Relaxed structures: I41/amd Sn(110) on P63/mmc MnBi(10-10)

4 cells of Sn(110) on 2 of MnBi(10-10), with [1-1-1] along [1-210]; the film is strained by +1.0% and −3.4% in the plane and +1.2% along its normal. The learned potential PET-MAD placed the film on the substrate, for up to three pairs of terminations. DFT then relaxed up to 6 Å on each side of the interface, with the rest of the substrate held and the rest of the film rigid, and the same atoms of each slab alone.

The interface (Bi16Mn16Sn24), relaxed in r2SCAN+rVV10:
56
Lattice="4.28 0 0 0 11.9954 0 0 0 40.32" pbc="T T F"
Bi 0 1.499 7.065
Bi 0 7.497 7.065
Mn 2.14 0 8.3
Mn 2.14 2.999 8.3
Mn 2.14 5.998 8.3
Mn 2.14 8.997 8.3
Bi 0 4.498 9.536
Bi 0 10.496 9.536
Bi 2.14 1.499 10.771
Bi 2.14 7.497 10.771
Mn 0 0 12.007
Mn 0 2.999 12.007
Mn 0 5.998 12.007
Mn 0 8.997 12.007
Bi 2.14 4.498 13.242
Bi 2.14 10.496 13.242
Bi 0 1.499 14.478
Bi 0 7.497 14.478
Mn 2.139 0 15.713
Mn 2.139 3 15.714
Mn 2.139 5.999 15.722
Mn 2.139 9.001 15.708
Bi 4.277 4.489 16.965
Bi 4.279 10.5 16.965
Bi 2.143 1.501 18.195
Bi 2.128 7.52 18.195
Mn 4.279 0.013 19.443
Mn 0.003 2.974 19.45
Mn 4.275 6.017 19.395
Mn 4.268 8.982 19.452
Bi 2.138 4.503 20.612
Bi 2.128 10.552 20.633
Sn 0.169 1.489 21.915
Sn 3.921 7.329 21.894
Sn 0.17 4.531 23.052
Sn 1.762 8.908 23.179
Sn 2.334 0.882 23.789
Sn 3.835 10.465 24.835
Sn 2.398 3.56 25.078
Sn 1.286 6.686 25.164
Sn 1.321 11.805 26.84
Sn 0.309 2.672 26.962
Sn 3.497 5.795 26.985
Sn 2.467 8.863 26.987
Sn 2.438 2.783 29.061
Sn 1.368 5.782 29.061
Sn 0.298 8.781 29.061
Sn 3.508 11.78 29.061
Sn 0.839 1.282 31.173
Sn 4.049 4.281 31.173
Sn 2.979 7.279 31.173
Sn 1.909 10.278 31.173
Sn 2.979 1.29 33.226
Sn 1.909 4.289 33.226
Sn 0.839 7.288 33.226
Sn 4.049 10.287 33.226

The strained slab of I41/amd Sn(110) alone (Sn24), relaxed in r2SCAN+rVV10:
24
Lattice="4.28 0 0 0 11.9954 0 0 0 24" pbc="T T F"
Sn 0.996 1.805 6.829
Sn 4.206 4.804 6.83
Sn 3.136 7.803 6.829
Sn 2.066 10.802 6.829
Sn 3.205 1.062 8.792
Sn 2.135 4.061 8.793
Sn 1.065 7.06 8.792
Sn 4.275 10.059 8.792
Sn 1.331 0.028 10.922
Sn 0.261 3.026 10.922
Sn 3.471 6.025 10.922
Sn 2.401 9.024 10.922
Sn 2.432 2.697 13.024
Sn 1.361 5.696 13.024
Sn 0.292 8.695 13.024
Sn 3.502 11.694 13.024
Sn 0.833 1.196 15.136
Sn 4.043 4.194 15.136
Sn 2.973 7.193 15.136
Sn 1.903 10.192 15.136
Sn 2.973 1.204 17.189
Sn 1.903 4.203 17.189
Sn 0.833 7.202 17.189
Sn 4.043 10.2 17.189
